Relaxed crystal structures

AgGaOS (P21/c), relaxed in HSE06:
{"group": "P2_1/c", "cell": {"a": 9.501, "b": 5.365, "c": 6.021, "beta": 102.22}, "sites": [["Ag", "4e", 0.0883, 0.2198, 0.3308], ["Ga", "4e", 0.4006, 0.0862, 0.8043], ["O", "4e", 0.4598, 0.1739, 0.1183], ["S", "4e", 0.1856, 0.5642, 0.1481]]}

AgHg2GaS4 (Pmn21), relaxed in HSE06:
{"group": "Pmn2_1", "cell": {"a": 8.203, "b": 6.971, "c": 6.675}, "sites": [["Ag", "2a", 0, 0.1565, 0.5], ["Hg", "4b", 0.2469, 0.3238, 0.0061], ["Ga", "2a", 0, 0.8217, -0.0004], ["S", "2a", 0, 0.82, 0.3427], ["S", "2a", 0, 0.1322, 0.8847], ["S", "4b", 0.2669, 0.3246, 0.3884]]}

AgZn3GaS5 (C2221), relaxed in HSE06:
{"group": "C222_1", "cell": {"a": 26.851, "b": 5.553, "c": 5.538}, "sites": [["Ag", "4a", 0.6513, 0, 0], ["Ga", "4a", 0.8511, 0, 0], ["Zn", "4a", 0.0482, 0, 0], ["Zn", "4a", 0.2499, 0, 0], ["Zn", "4a", 0.4497, 0, 0], ["S", "4b", 0, 0.7424, 0.25], ["S", "8c", 0.902, 0.2329, 0.2361], ["S", "8c", 0.7984, 0.7706, 0.2288]]}

Ag2Hg3CdGa2S8 (P1), relaxed in HSE06:
{"group": "P1", "cell": {"a": 8.202, "b": 6.967, "c": 6.667, "alpha": 90.03, "beta": 89.97, "gamma": 90.09}, "sites": [["Ag", "1a", 0, 0.1565, 0.5], ["Ag", "1a", 0.4953, 0.8432, -0.0009], ["Cd", "1a", 0.2449, 0.3239, 0.0029], ["Hg", "1a", 0.7512, 0.3223, 0.0054], ["Hg", "1a", 0.2501, 0.6741, 0.5047], ["Hg", "1a", 0.7439, 0.6749, 0.5057], ["Ga", "1a", -0.0037, 0.8211, 0.9989], ["Ga", "1a", 0.4983, 0.1771, 0.4994], ["S", "1a", -0.0027, 0.8194, 0.3426], ["S", "1a", 0.4967, 0.1803, 0.8427], ["S", "1a", -0.0015, 0.1318, 0.8854], ["S", "1a", 0.4974, 0.8664, 0.3845], ["S", "1a", 0.2666, 0.3233, 0.3849], ["S", "1a", 0.732, 0.3229, 0.3886], ["S", "1a", 0.2285, 0.673, 0.8877], ["S", "1a", 0.7628, 0.6748, 0.8886]]}
